Relaxed structures from a DFT study of the (20-23)[1-210] symmetric tilt grain boundary in hcp Os

They can include metastable forms and reference structures, such as a clean host or a free molecule. Learned potentials proposed many of the starting structures, and made any amorphous part.

One form of the boundary (Os52), relaxed in r2SCAN:
{"group": "Cmcm", "cell": {"a": 2.738, "b": 22.376, "c": 24.405}, "sites": [["Os", "4c", 0, 0.2845, 0.25], ["Os", "4c", 0, 0.4028, 0.25], ["Os", "8f", 0, 0.0015, 0.7005], ["Os", "8f", 0, 0.0149, 0.5526], ["Os", "8f", 0, 0.1197, 0.2019], ["Os", "8f", 0, 0.136, 0.5604], ["Os", "8f", 0, 0.1518, 0.0948], ["Os", "8f", 0, 0.1633, 0.6694], ["Os", "8f", 0, 0.2688, 0.0929], ["Os", "8f", 0, 0.2832, 0.6739], ["Os", "8f", 0, 0.2983, 0.5147], ["Os", "8f", 0, 0.4177, 0.5209], ["Os", "8f", 0, 0.4325, 0.1347], ["Os", "8f", 0, 0.4449, 0.6261]]}

One form of the boundary (Os52), relaxed in r2SCAN:
{"group": "Cmc2_1", "cell": {"a": 2.738, "b": 22.376, "c": 24.34}, "sites": [["Os", "4a", 0, 0.0521, 0.2825], ["Os", "4a", 0, 0.0558, 0.5362], ["Os", "4a", 0, 0.0663, 0.7969], ["Os", "4a", 0, 0.0665, 0.0271], ["Os", "4a", 0, 0.0824, 0.181], ["Os", "4a", 0, 0.0845, 0.6403], ["Os", "4a", 0, 0.0936, 0.9105], ["Os", "4a", 0, 0.1151, 0.3714], ["Os", "4a", 0, 0.2003, 0.179], ["Os", "4a", 0, 0.2038, 0.6472], ["Os", "4a", 0, 0.2127, 0.9117], ["Os", "4a", 0, 0.2179, 0.4855], ["Os", "4a", 0, 0.2203, 0.336], ["Os", "4a", 0, 0.2306, 0.7555], ["Os", "4a", 0, 0.2308, 0.0685], ["Os", "4a", 0, 0.3384, 0.4923], ["Os", "4a", 0, 0.3396, 0.331], ["Os", "4a", 0, 0.3481, 0.0651], ["Os", "4a", 0, 0.3493, 0.7636], ["Os", "4a", 0, 0.3639, 0.6015], ["Os", "4a", 0, 0.3641, 0.2223], ["Os", "4a", 0, 0.381, 0.9602], ["Os", "4a", 0, 0.484, 0.2135], ["Os", "4a", 0, 0.4854, 0.609], ["Os", "4a", 0, 0.4949, 0.862], ["Os", "4a", 0, 0.4993, 0.4616]]}

One form of the boundary (Os52), relaxed in r2SCAN:
{"group": "Cmc2_1", "cell": {"a": 2.738, "b": 22.376, "c": 24.439}, "sites": [["Os", "4a", 0, 0.0235, 0.069], ["Os", "4a", 0, 0.0378, 0.8022], ["Os", "4a", 0, 0.0389, 0.2214], ["Os", "4a", 0, 0.0525, 0.9622], ["Os", "4a", 0, 0.0868, 0.3165], ["Os", "4a", 0, 0.0953, 0.5754], ["Os", "4a", 0, 0.111, 0.4225], ["Os", "4a", 0, 0.1224, 0.6855], ["Os", "4a", 0, 0.1722, 0.9568], ["Os", "4a", 0, 0.1882, 0.1155], ["Os", "4a", 0, 0.2014, 0.8514], ["Os", "4a", 0, 0.231, 0.428], ["Os", "4a", 0, 0.2432, 0.2745], ["Os", "4a", 0, 0.2477, 0.6842], ["Os", "4a", 0, 0.2613, 0.5338], ["Os", "4a", 0, 0.3097, 0.1095], ["Os", "4a", 0, 0.3204, 0.8477], ["Os", "4a", 0, 0.3356, 0.0029], ["Os", "4a", 0, 0.3577, 0.7385], ["Os", "4a", 0, 0.364, 0.2748], ["Os", "4a", 0, 0.381, 0.5368], ["Os", "4a", 0, 0.3957, 0.3805], ["Os", "4a", 0, 0.4104, 0.6411], ["Os", "4a", 0, 0.4559, 0.9936], ["Os", "4a", 0, 0.4718, 0.1499], ["Os", "4a", 0, 0.4866, 0.8852]]}

The cleaved cell (Os52, net moment 0.9 μB), relaxed in r2SCAN with forces of up to 0.10 eV/Å left:
52
Lattice="2.738 0 0 1.369 11.1878 0 0 0 37.4047" pbc="T T F"
Os 1.371 6.378 7.158
Os 1.371 9.042 7.312
Os 2.74 11.175 7.995
Os 1.371 2.677 8.219
Os 2.74 4.867 8.795
Os 2.74 7.54 8.994
Os 1.371 9.727 9.77
Os 2.74 1.208 9.937
Os 1.371 3.335 10.719
Os 1.371 5.996 10.839
Os 2.74 8.148 11.601
Os 2.74 10.854 11.779
Os 2.74 1.841 12.541
Os 2.74 4.5 12.686
Os 1.371 6.663 13.442
Os 1.371 9.342 13.572
Os 1.371 0.321 14.358
Os 1.371 3.022 14.531
Os 2.74 5.163 15.326
Os 2.74 7.787 15.381
Os 1.371 9.941 16.142
Os 2.74 1.513 16.355
Os 1.371 3.647 17.2
Os 1.371 6.328 17.301
Os 1.371 0.028 17.955
Os 2.74 8.492 17.99
Os 2.74 2.169 19.168
Os 2.74 4.82 19.167
Os 2.74 8.513 20.332
Os 1.371 0.038 20.371
Os 1.371 6.348 21.016
Os 1.371 3.656 21.135
Os 2.74 1.515 21.978
Os 1.371 9.963 22.186
Os 2.74 7.797 22.941
Os 2.74 5.167 22.991
Os 1.371 3.048 23.801
Os 1.371 0.347 23.98
Os 1.371 9.36 24.761
Os 1.371 6.69 24.882
Os 2.74 4.514 25.612
Os 2.74 1.828 25.799
Os 2.74 10.863 26.566
Os 2.74 8.179 26.712
Os 1.371 6.053 27.493
Os 1.371 3.401 27.627
Os 2.74 1.213 28.408
Os 1.371 9.723 28.612
Os 2.74 7.536 29.21
Os 2.74 4.842 29.423
Os 1.371 2.711 30.087
Os 1.371 0.046 30.247

The cleaved cell (Os52), relaxed in r2SCAN with forces of up to 0.10 eV/Å left:
52
Lattice="2.738 0 0 1.369 11.1878 0 0 0 37.4047" pbc="T T F"
Os 1.371 6.341 6.846
Os 1.371 0.032 7.67
Os 1.371 2.661 7.832
Os 2.74 4.817 8.36
Os 2.74 7.558 8.584
Os 1.371 9.729 9.336
Os 2.74 1.196 9.522
Os 1.371 3.357 10.333
Os 1.371 6.04 10.401
Os 2.74 8.16 11.208
Os 2.74 10.846 11.358
Os 2.74 1.824 12.123
Os 2.74 4.507 12.286
Os 1.371 6.68 13.023
Os 1.371 9.355 13.161
Os 1.371 0.326 13.943
Os 1.371 3.039 14.122
Os 2.74 5.16 14.916
Os 2.74 7.784 14.97
Os 1.371 9.949 15.735
Os 2.74 1.511 15.941
Os 1.371 3.647 16.782
Os 1.371 6.338 16.889
Os 1.371 0.03 17.544
Os 2.74 8.499 17.581
Os 2.74 4.825 18.746
Os 2.74 2.177 18.757
Os 2.74 8.508 19.922
Os 1.371 0.038 19.959
Os 1.371 6.344 20.604
Os 1.371 3.66 20.714
Os 2.74 1.522 21.559
Os 1.371 9.957 21.774
Os 2.74 7.801 22.528
Os 2.74 5.17 22.583
Os 1.371 3.044 23.38
Os 1.371 0.345 23.558
Os 1.371 9.352 24.349
Os 1.371 6.681 24.464
Os 2.74 4.523 25.215
Os 2.74 1.855 25.364
Os 2.74 10.871 26.13
Os 2.74 8.17 26.316
Os 1.371 6.029 27.06
Os 1.371 3.378 27.228
Os 2.74 1.202 27.983
Os 1.371 9.699 28.129
Os 2.74 7.546 28.924
Os 2.74 4.849 29.001
Os 1.371 2.705 29.679
Os 2.74 11.169 29.896
Os 1.371 9.066 30.559
